Relaxed structures from a DFT study of interstitial Si at the Si core of the Frank partial of vacancy type in SiC (P63mc)

They can include metastable forms and reference structures, such as a clean host or a free molecule. Learned potentials proposed many of the starting structures, and made any amorphous part.

The defect in the dipole's cell (C360Si361), relaxed in r2SCAN:
721
Lattice="15.9459 -19.0004 0.0069 16.0182 19.0004 0.1043 0 0 12.3107" pbc="T T T"
Si 21.268 -10.884 0.046
C 15.933 -9.079 0.033
Si 19.466 -8.444 0.049
C 14.186 -6.494 0.047
C 21.251 -8.994 0.052
Si 24.797 -8.031 0.068
C 19.464 -6.561 0.065
Si 15.969 -5.936 0.062
Si 21.213 -5.888 0.076
C 16.011 -4.065 0.09
C 21.209 -4.035 0.092
C 10.701 -3.712 0.062
Si 17.771 -3.444 0.093
Si 22.935 -3.387 0.135
Si 12.538 -3.339 0.092
C 17.841 -1.571 0.116
Si 16.105 -0.936 0.13
C 28.209 -0.269 0.105
C 16.102 0.929 0.147
C 21.196 0.903 0.133
Si 19.483 1.545 0.13
C 8.989 2.868 0.116
C 24.693 3.093 0.121
C 14.285 3.412 0.143
C 19.479 3.417 0.111
Si 10.731 3.751 0.145
Si 21.243 3.974 0.103
Si 16.025 4.057 0.126
C 10.69 5.611 0.11
Si 7.123 5.75 0.067
C 16.008 5.931 0.106
Si 12.458 6.381 0.11
Si 17.771 6.567 0.097
C 7.131 7.659 0.067
C 12.468 8.262 0.094
C 17.769 8.46 0.084
Si 10.661 8.691 0.088
Si 15.993 9.078 0.087
C 10.662 10.578 0.073
C 12.678 -1.513 0.166
C 22.987 -1.548 0.212
Si 10.971 -0.869 0.221
Si 21.238 -0.931 0.15
Si 14.372 1.551 0.179
C 11.035 0.92 0.278
Si 9.217 1.026 0.391
Si 24.238 1.356 0.514
Si 6.363 0.226 1.228
C 7.996 -3.324 1.41
Si 4.465 -2.31 1.429
C 4.505 -0.36 1.357
C 16.808 -16.753 1.491
C 18.63 -14.2 1.529
C 13.244 -14.044 1.52
Si 15.042 -13.492 1.527
C 15.046 -11.574 1.549
C 9.736 -11.105 1.529
Si 13.288 -10.828 1.544
C 7.944 -8.396 1.507
Si 11.51 -8.154 1.542
C 6.164 -5.682 1.483
Si 7.968 -5.231 1.467
C 2.638 -2.906 1.461
Si 0.83 0.323 1.459
C 6.357 2.285 1.484
Si 2.683 2.878 1.482
Si 20.416 -13.518 1.552
C 20.407 -11.588 1.577
Si 18.611 -11 1.567
C 18.595 -9.102 1.583
C 13.264 -8.936 1.557
C 23.926 -8.741 1.607
Si 16.824 -8.463 1.578
Si 22.115 -8.312 1.6
C 16.831 -6.575 1.598
C 22.111 -6.447 1.611
C 11.512 -6.271 1.557
Si 18.594 -5.947 1.608
Si 13.329 -5.837 1.588
Si 23.863 -5.734 1.626
C 18.618 -4.076 1.629
C 13.384 -3.987 1.627
C 23.84 -3.927 1.637
Si 15.165 -3.422 1.634
Si 20.36 -3.421 1.638
Si 9.812 -3.014 1.605
Si 25.472 -2.971 1.627
C 29.127 -2.933 1.605
Si 24.183 -1.121 1.647
C 30.958 -0.308 1.596
C 25.312 0.393 1.617
Si 27.228 0.525 1.604
C 27.386 2.506 1.611
Si 29.207 3.021 1.609
Si 8.041 3.311 1.63
C 22.078 3.376 1.647
Si 23.871 3.826 1.644
C 8.034 5.223 1.617
C 23.933 5.661 1.627
C 18.64 5.927 1.637
Si 25.76 5.997 1.626
Si 9.78 6.103 1.642
Si 15.125 6.538 1.644
Si 20.418 6.496 1.63
C 9.801 7.989 1.628
Si 7.986 8.378 1.608
C 15.122 8.426 1.628
C 20.42 8.381 1.618
Si 23.995 8.712 1.618
Si 13.33 8.948 1.63
Si 18.658 9.071 1.62
C 13.317 10.852 1.615
C 18.644 10.971 1.609
Si 11.509 11.313 1.609
Si 22.203 11.407 1.606
Si 16.862 11.63 1.61
C 11.491 13.243 1.6
C 16.846 13.553 1.598
Si 13.227 14.095 1.603
Si 18.645 14.169 1.588
Si 14.999 16.754 1.588
C 15.256 -1.557 1.671
C 20.417 -1.565 1.673
Si 13.533 -0.916 1.703
Si 18.678 -0.94 1.666
C 13.554 0.927 1.731
C 18.656 0.924 1.673
Si 22.124 1.518 1.663
Si 16.931 1.562 1.684
C 11.674 3.325 1.694
C 16.884 3.439 1.665
Si 13.405 3.993 1.679
Si 18.635 4.051 1.654
C 13.37 5.845 1.651
C 9.942 -1.18 1.789
Si 11.818 1.509 1.791
C 8.76 -0.071 2.042
C 7.284 -0.565 2.614
Si 7.182 -2.516 2.905
Si 3.586 0.303 2.933
C 14.065 -16.696 3.036
Si 15.893 -16.1 3.035
Si 8.845 -7.857 3.046
C 8.828 -5.957 3.023
Si 5.315 -4.954 3.015
C 5.349 -3.009 2.977
C 1.749 -0.328 2.981
C 3.602 2.236 3.011
Si 5.415 2.908 3.032
C 15.926 -14.175 3.061
Si 17.723 -13.558 3.071
Si 12.392 -13.3 3.064
C 17.722 -11.64 3.098
C 12.391 -11.387 3.08
Si 15.945 -10.974 3.093
Si 21.267 -10.887 3.125
Si 10.641 -10.575 3.07
C 15.933 -9.079 3.11
C 21.251 -9 3.133
C 10.599 -8.683 3.076
Si 14.173 -8.371 3.103
Si 19.469 -8.44 3.127
C 19.471 -6.554 3.143
C 14.185 -6.494 3.125
Si 15.969 -5.935 3.14
Si 10.655 -5.577 3.095
C 10.7 -3.712 3.14
Si 28.174 -2.324 3.143
C 28.117 -0.276 3.124
Si 30 0.352 3.125
C 24.723 3.096 3.138
Si 26.555 3.32 3.15
C 5.392 4.872 3.084
Si 7.124 5.749 3.145
C 7.131 7.657 3.145
C 21.304 10.841 3.147
Si 19.54 11.581 3.145
C 14.151 13.496 3.143
C 19.531 13.501 3.129
Si 15.937 14.185 3.136
C 15.919 16.112 3.125
Si 17.744 16.747 3.105
Si 24.802 -8.044 3.154
C 24.804 -6.178 3.159
Si 21.226 -5.875 3.151
Si 26.518 -5.252 3.157
C 16.011 -4.066 3.169
C 21.236 -4.012 3.164
Si 17.77 -3.444 3.172
Si 12.537 -3.339 3.17
Si 22.974 -3.33 3.167
C 26.489 -3.32 3.154
C 17.834 -1.572 3.199
C 12.676 -1.513 3.244
C 23.124 -1.442 3.171
Si 16.103 -0.937 3.212
Si 21.326 -0.916 3.182
C 16.103 0.928 3.229
C 21.253 0.908 3.202
Si 24.482 1.244 3.181
Si 19.524 1.542 3.204
C 8.988 2.868 3.194
C 14.285 3.412 3.221
C 19.484 3.416 3.191
Si 10.731 3.75 3.223
Si 21.245 3.98 3.19
Si 16.025 4.057 3.204
C 26.615 5.247 3.161
C 10.69 5.61 3.188
C 21.276 5.846 3.173
C 16.008 5.931 3.184
Si 23.073 6.335 3.163
Si 12.459 6.379 3.188
Si 17.771 6.567 3.176
C 23.076 8.206 3.159
C 12.471 8.259 3.172
C 17.769 8.461 3.162
Si 10.665 8.687 3.165
Si 21.322 8.95 3.157
Si 15.994 9.078 3.164
C 10.668 10.571 3.151
C 15.976 10.981 3.152
Si 14.177 11.556 3.152
Si 10.969 -0.869 3.298
Si 14.373 1.551 3.259
C 11.034 0.92 3.356
Si 9.217 1.026 3.469
Si 6.363 0.226 4.305
C 4.507 -0.36 4.435
Si 7.968 -5.231 4.545
C 7.996 -3.324 4.488
C 2.638 -2.907 4.539
Si 4.465 -2.31 4.507
Si 0.816 0.321 4.528
C 16.802 -16.755 4.566
C 18.628 -14.202 4.606
C 13.248 -14.039 4.597
Si 15.043 -13.49 4.604
Si 20.414 -13.519 4.63
C 15.048 -11.573 4.627
C 9.736 -11.101 4.607
Si 18.61 -11 4.644
Si 13.291 -10.826 4.622
C 13.264 -8.934 4.636
C 7.945 -8.391 4.587
Si 11.51 -8.153 4.621
C 11.511 -6.271 4.635
C 6.164 -5.681 4.561
C 25.371 0.424 4.58
C 6.357 2.285 4.561
Si 2.679 2.876 4.559
C 20.406 -11.59 4.656
C 18.596 -9.101 4.66
C 23.925 -8.747 4.688
Si 16.825 -8.462 4.655
Si 22.117 -8.309 4.677
C 16.834 -6.573 4.675
C 22.114 -6.443 4.687
Si 18.599 -5.943 4.684
Si 13.329 -5.837 4.666
Si 23.863 -5.715 4.692
C 18.629 -4.071 4.703
C 13.383 -3.988 4.705
C 23.839 -3.899 4.697
Si 15.163 -3.422 4.711
Si 20.377 -3.41 4.703
Si 9.812 -3.014 4.683
Si 25.48 -2.955 4.695
C 29.12 -2.934 4.68
C 15.249 -1.558 4.747
C 20.463 -1.553 4.715
Si 24.214 -1.071 4.68
Si 18.707 -0.941 4.727
C 30.929 -0.31 4.656
Si 27.24 0.522 4.655
C 18.679 0.922 4.743
Si 22.26 1.469 4.727
C 27.394 2.521 4.679
Si 29.207 3.025 4.683
Si 8.04 3.311 4.708
C 22.11 3.339 4.71
C 16.887 3.437 4.743
Si 23.891 3.803 4.677
Si 18.637 4.048 4.729
C 8.034 5.223 4.696
C 23.94 5.651 4.689
C 13.37 5.845 4.73
C 18.639 5.927 4.716
Si 25.763 6.001 4.7
Si 9.781 6.103 4.72
Si 15.125 6.538 4.722
Si 20.416 6.501 4.708
C 9.801 7.988 4.706
Si 7.985 8.376 4.687
C 15.124 8.425 4.707
C 20.418 8.385 4.698
Si 23.997 8.719 4.698
Si 13.331 8.946 4.707
Si 18.657 9.072 4.699
C 13.32 10.848 4.694
C 18.643 10.972 4.687
Si 11.512 11.309 4.691
Si 22.203 11.408 4.685
Si 16.861 11.63 4.688
C 11.496 13.228 4.688
C 16.846 13.552 4.676
Si 13.223 14.094 4.681
Si 18.644 14.169 4.666
Si 14.988 16.754 4.662
Si 13.529 -0.916 4.78
C 13.552 0.927 4.808
Si 16.946 1.56 4.758
C 11.674 3.325 4.772
Si 13.405 3.993 4.757
C 9.942 -1.18 4.867
Si 11.817 1.509 4.869
C 8.759 -0.071 5.12
C 7.284 -0.565 5.692
Si 7.182 -2.516 5.983
Si 3.584 0.303 6.007
Si 24.498 1.259 5.987
C 14.066 -16.695 6.112
Si 15.893 -16.099 6.111
C 15.927 -14.174 6.139
Si 17.723 -13.558 6.149
Si 12.394 -13.299 6.139
Si 10.641 -10.576 6.149
Si 8.846 -7.857 6.126
C 8.828 -5.957 6.103
Si 5.315 -4.954 6.093
C 5.349 -3.009 6.055
C 1.744 -0.328 6.052
C 3.601 2.236 6.088
Si 5.414 2.908 6.11
C 17.722 -11.64 6.176
C 12.391 -11.386 6.157
Si 15.946 -10.973 6.171
Si 21.267 -10.886 6.203
C 15.933 -9.078 6.188
C 21.251 -8.998 6.21
C 10.599 -8.684 6.156
Si 14.174 -8.371 6.181
Si 19.47 -8.439 6.204
Si 24.8 -8.038 6.228
C 19.472 -6.552 6.221
C 14.186 -6.494 6.202
C 24.801 -6.168 6.231
Si 15.97 -5.935 6.216
Si 21.226 -5.872 6.225
Si 10.655 -5.577 6.174
Si 26.517 -5.245 6.232
C 16.012 -4.065 6.243
C 21.237 -4.009 6.237
C 10.7 -3.712 6.218
Si 17.771 -3.443 6.242
Si 12.537 -3.339 6.248
Si 22.975 -3.322 6.227
C 26.485 -3.31 6.237
Si 28.175 -2.319 6.217
C 23.128 -1.437 6.221
Si 21.33 -0.915 6.246
C 28.132 -0.274 6.192
Si 30.002 0.352 6.196
C 24.727 3.101 6.191
Si 26.558 3.323 6.215
Si 21.256 3.966 6.243
C 5.392 4.872 6.162
C 26.618 5.249 6.237
Si 7.123 5.749 6.223
C 21.28 5.836 6.243
Si 23.078 6.323 6.229
C 7.131 7.658 6.224
C 23.078 8.198 6.235
C 12.47 8.26 6.249
C 17.769 8.46 6.24
Si 10.663 8.689 6.244
Si 21.323 8.948 6.235
Si 15.993 9.078 6.242
C 10.666 10.574 6.232
C 21.305 10.84 6.225
C 15.976 10.982 6.23
Si 14.177 11.557 6.23
Si 19.541 11.58 6.223
C 14.15 13.498 6.221
C 19.531 13.501 6.207
Si 15.936 14.186 6.213
C 15.917 16.113 6.199
Si 17.742 16.748 6.18
C 17.836 -1.572 6.257
C 12.676 -1.513 6.323
Si 16.105 -0.937 6.28
C 16.106 0.928 6.299
C 21.271 0.908 6.271
Si 19.536 1.539 6.275
Si 14.375 1.551 6.333
C 8.988 2.868 6.272
C 14.286 3.412 6.298
C 19.491 3.413 6.264
Si 10.731 3.75 6.301
Si 16.026 4.056 6.28
C 10.69 5.611 6.266
C 16.008 5.931 6.262
Si 12.458 6.38 6.265
Si 17.771 6.567 6.252
Si 10.969 -0.869 6.377
C 11.034 0.92 6.434
Si 9.216 1.026 6.547
Si 6.362 0.226 7.383
C 25.328 0.422 7.442
C 4.505 -0.36 7.512
C 16.805 -16.753 7.643
C 6.165 -5.682 7.639
Si 7.968 -5.231 7.624
C 7.996 -3.324 7.566
C 2.637 -2.906 7.615
Si 4.465 -2.31 7.584
Si 0.824 0.323 7.602
C 6.357 2.285 7.639
Si 2.681 2.878 7.636
C 18.63 -14.2 7.684
C 13.246 -14.042 7.675
Si 15.042 -13.491 7.682
Si 20.415 -13.518 7.708
C 15.047 -11.574 7.705
C 20.406 -11.587 7.734
C 9.736 -11.109 7.684
Si 18.611 -10.999 7.721
Si 13.288 -10.828 7.7
C 18.596 -9.1 7.737
C 13.264 -8.936 7.715
Si 16.825 -8.462 7.732
C 7.945 -8.398 7.665
Si 11.51 -8.155 7.7
C 11.512 -6.272 7.714
Si 13.33 -5.837 7.743
Si 24.192 -1.079 7.727
C 30.947 -0.307 7.725
Si 27.226 0.531 7.688
Si 23.886 3.798 7.73
Si 18.645 14.169 7.743
Si 14.995 16.756 7.737
C 23.925 -8.739 7.766
Si 22.116 -8.306 7.753
C 16.832 -6.574 7.753
C 22.112 -6.44 7.764
Si 18.595 -5.945 7.76
Si 23.86 -5.714 7.762
C 18.621 -4.075 7.778
C 13.384 -3.987 7.782
C 23.835 -3.899 7.766
Si 15.166 -3.422 7.787
Si 20.364 -3.417 7.769
Si 9.812 -3.014 7.761
Si 25.471 -2.948 7.772
C 29.123 -2.929 7.757
C 15.257 -1.557 7.822
C 20.424 -1.561 7.762
Si 18.683 -0.941 7.789
C 18.669 0.923 7.813
Si 22.158 1.493 7.827
Si 16.939 1.561 7.83
C 27.389 2.511 7.751
Si 29.209 3.023 7.757
Si 8.04 3.311 7.786
C 11.674 3.325 7.85
C 22.098 3.349 7.788
C 16.888 3.438 7.818
Si 13.404 3.993 7.834
Si 18.639 4.049 7.801
C 8.034 5.223 7.774
C 23.94 5.64 7.762
C 13.37 5.846 7.807
C 18.641 5.926 7.791
Si 25.764 5.991 7.775
Si 9.78 6.104 7.798
Si 15.124 6.539 7.799
Si 20.42 6.492 7.782
C 9.8 7.99 7.784
Si 7.985 8.38 7.765
C 15.122 8.427 7.784
C 20.421 8.378 7.775
Si 23.996 8.71 7.776
Si 13.329 8.949 7.785
Si 18.659 9.07 7.776
C 13.317 10.853 7.772
C 18.644 10.97 7.765
Si 11.509 11.316 7.771
Si 22.204 11.406 7.762
Si 16.862 11.63 7.766
C 11.49 13.245 7.772
C 16.846 13.553 7.753
Si 13.225 14.098 7.759
C 9.942 -1.18 7.945
Si 13.533 -0.916 7.856
C 13.553 0.926 7.883
Si 11.818 1.509 7.946
C 8.759 -0.071 8.197
C 7.283 -0.565 8.77
Si 24.418 1.269 8.764
C 5.349 -3.009 9.132
Si 7.181 -2.516 9.061
C 1.745 -0.326 9.131
Si 3.584 0.304 9.086
C 14.072 -16.688 9.19
Si 15.9 -16.094 9.189
C 15.929 -14.172 9.216
Si 17.725 -13.556 9.226
Si 12.388 -13.308 9.217
C 12.386 -11.394 9.235
Si 15.946 -10.972 9.248
Si 10.637 -10.582 9.227
C 10.599 -8.689 9.234
Si 8.846 -7.859 9.203
C 8.829 -5.958 9.18
Si 5.315 -4.954 9.171
C 23.002 -1.486 9.238
C 3.602 2.237 9.165
Si 5.415 2.908 9.187
C 5.392 4.873 9.239
C 17.723 -11.639 9.253
Si 21.268 -10.883 9.281
C 15.933 -9.078 9.265
C 21.252 -8.992 9.289
Si 14.174 -8.372 9.259
Si 19.467 -8.441 9.282
Si 24.796 -8.028 9.309
C 19.467 -6.556 9.299
C 14.186 -6.494 9.28
C 24.795 -6.147 9.312
Si 15.969 -5.935 9.294
Si 21.217 -5.877 9.301
Si 10.655 -5.577 9.252
Si 26.511 -5.236 9.317
C 16.012 -4.065 9.322
C 21.217 -4.02 9.313
C 10.701 -3.712 9.296
Si 17.772 -3.444 9.321
Si 12.538 -3.339 9.325
Si 22.939 -3.344 9.275
C 26.472 -3.259 9.325
Si 28.196 -2.308 9.296
C 17.843 -1.571 9.339
Si 21.242 -0.934 9.294
C 28.171 -0.262 9.255
Si 30.038 0.359 9.258
C 21.224 0.899 9.345
C 8.988 2.868 9.349
C 24.709 3.048 9.257
Si 26.556 3.294 9.289
C 19.485 3.416 9.343
Si 21.252 3.966 9.329
C 26.608 5.222 9.316
C 10.69 5.611 9.344
Si 7.123 5.75 9.3
C 21.28 5.83 9.325
C 16.008 5.931 9.339
Si 23.082 6.302 9.313
Si 12.457 6.381 9.343
Si 17.771 6.567 9.329
C 7.131 7.659 9.301
C 23.08 8.183 9.314
C 12.467 8.263 9.327
C 17.768 8.46 9.317
Si 10.66 8.692 9.321
Si 21.325 8.942 9.312
Si 15.993 9.078 9.32
C 10.661 10.58 9.308
C 21.306 10.836 9.302
C 15.976 10.982 9.307
Si 14.178 11.558 9.307
Si 19.542 11.579 9.301
C 14.152 13.5 9.298
C 19.532 13.5 9.285
Si 15.938 14.187 9.291
C 15.919 16.116 9.277
Si 17.744 16.749 9.258
C 12.678 -1.513 9.399
Si 16.107 -0.937 9.36
C 16.103 0.928 9.375
Si 19.497 1.545 9.352
Si 14.373 1.551 9.409
C 14.285 3.412 9.375
Si 10.731 3.751 9.378
Si 16.025 4.057 9.357
Si 10.971 -0.869 9.454
C 11.035 0.92 9.511
Si 9.217 1.026 9.624
Si 6.363 0.227 10.46
Si 25.381 0.228 10.508
C 7.996 -3.324 10.643
C 4.505 -0.36 10.59
C 16.807 -16.752 10.722
C 7.945 -8.399 10.741
C 6.165 -5.683 10.716
Si 7.969 -5.231 10.7
C 2.638 -2.906 10.693
Si 4.465 -2.31 10.662
Si 0.825 0.325 10.684
C 6.357 2.286 10.716
Si 2.683 2.879 10.714
C 18.63 -14.2 10.761
C 13.253 -14.032 10.754
Si 15.048 -13.485 10.76
Si 20.416 -13.517 10.785
C 15.049 -11.571 10.783
C 20.406 -11.587 10.81
C 9.729 -11.122 10.762
Si 18.61 -11 10.798
Si 13.287 -10.831 10.777
C 18.594 -9.102 10.814
C 13.264 -8.938 10.791
C 23.925 -8.739 10.841
Si 16.824 -8.463 10.81
Si 22.12 -8.298 10.831
Si 11.511 -8.155 10.776
C 16.831 -6.574 10.831
C 22.118 -6.42 10.842
C 11.512 -6.272 10.79
Si 18.593 -5.946 10.839
Si 13.33 -5.837 10.821
Si 23.868 -5.678 10.846
Si 9.812 -3.014 10.838
C 29.128 -2.925 10.836
C 30.941 -0.303 10.814
C 27.41 2.536 10.849
Si 29.232 3.047 10.842
Si 23.884 3.716 10.842
C 23.936 5.587 10.845
Si 7.984 8.38 10.842
C 13.318 10.852 10.848
C 18.644 10.97 10.842
Si 11.51 11.315 10.845
Si 22.204 11.405 10.839
Si 16.862 11.631 10.843
C 11.494 13.242 10.841
C 16.847 13.553 10.831
Si 13.228 14.097 10.836
Si 18.645 14.169 10.821
Si 14.999 16.758 10.817
C 18.621 -4.074 10.859
C 13.385 -3.987 10.86
C 23.834 -3.81 10.855
Si 15.166 -3.422 10.866
Si 20.366 -3.422 10.86
Si 25.486 -2.889 10.854
C 15.258 -1.557 10.901
C 20.441 -1.559 10.876
Si 23.647 -1.121 10.901
Si 13.534 -0.916 10.934
Si 18.684 -0.942 10.883
Si 27.527 0.564 10.871
C 18.656 0.922 10.895
Si 22.054 1.459 10.898
Si 16.928 1.561 10.911
Si 8.041 3.311 10.863
C 11.674 3.325 10.927
C 22.089 3.306 10.873
C 16.884 3.438 10.896
Si 13.405 3.994 10.912
Si 18.633 4.051 10.882
C 8.034 5.223 10.851
C 13.37 5.846 10.884
C 18.639 5.927 10.869
Si 25.753 5.973 10.855
Si 9.779 6.104 10.875
Si 15.125 6.539 10.876
Si 20.417 6.496 10.859
C 9.799 7.991 10.861
C 15.122 8.427 10.862
C 20.419 8.38 10.851
Si 23.996 8.708 10.851
Si 13.329 8.949 10.862
Si 18.658 9.07 10.853
C 9.943 -1.18 11.023
C 13.554 0.927 10.962
Si 11.818 1.509 11.023
C 23.748 0.728 11.189
C 8.76 -0.071 11.275
C 7.284 -0.565 11.847
Si 7.182 -2.516 12.138
Si 5.315 -4.954 12.248
C 5.349 -3.009 12.21
C 1.746 -0.326 12.211
Si 3.585 0.304 12.164
C 3.602 2.237 12.244
C 14.077 -16.689 12.273
Si 15.903 -16.094 12.27
C 15.93 -14.171 12.294
Si 17.726 -13.556 12.305
Si 12.387 -13.307 12.297
C 17.723 -11.639 12.332
C 12.386 -11.393 12.313
Si 15.946 -10.973 12.327
Si 10.637 -10.581 12.302
C 10.598 -8.688 12.308
Si 14.174 -8.372 12.336
Si 8.846 -7.859 12.279
C 8.829 -5.958 12.256
Si 10.655 -5.577 12.328
Si 5.415 2.908 12.265
C 5.393 4.873 12.317
Si 17.745 16.749 12.337
C 24.795 -6.151 12.379
Si 26.512 -5.239 12.379
C 26.475 -3.258 12.377
Si 28.204 -2.313 12.381
Si 30.056 0.357 12.385
Si 26.543 3.302 12.403
C 26.607 5.227 12.394
C 21.277 5.836 12.395
Si 23.079 6.306 12.385
C 23.079 8.186 12.386
Si 21.324 8.943 12.388
C 21.306 10.836 12.38
C 15.976 10.982 12.385
Si 14.178 11.557 12.385
Si 19.541 11.579 12.378
C 14.153 13.499 12.375
C 19.531 13.5 12.362
Si 15.938 14.186 12.369
C 15.92 16.115 12.356
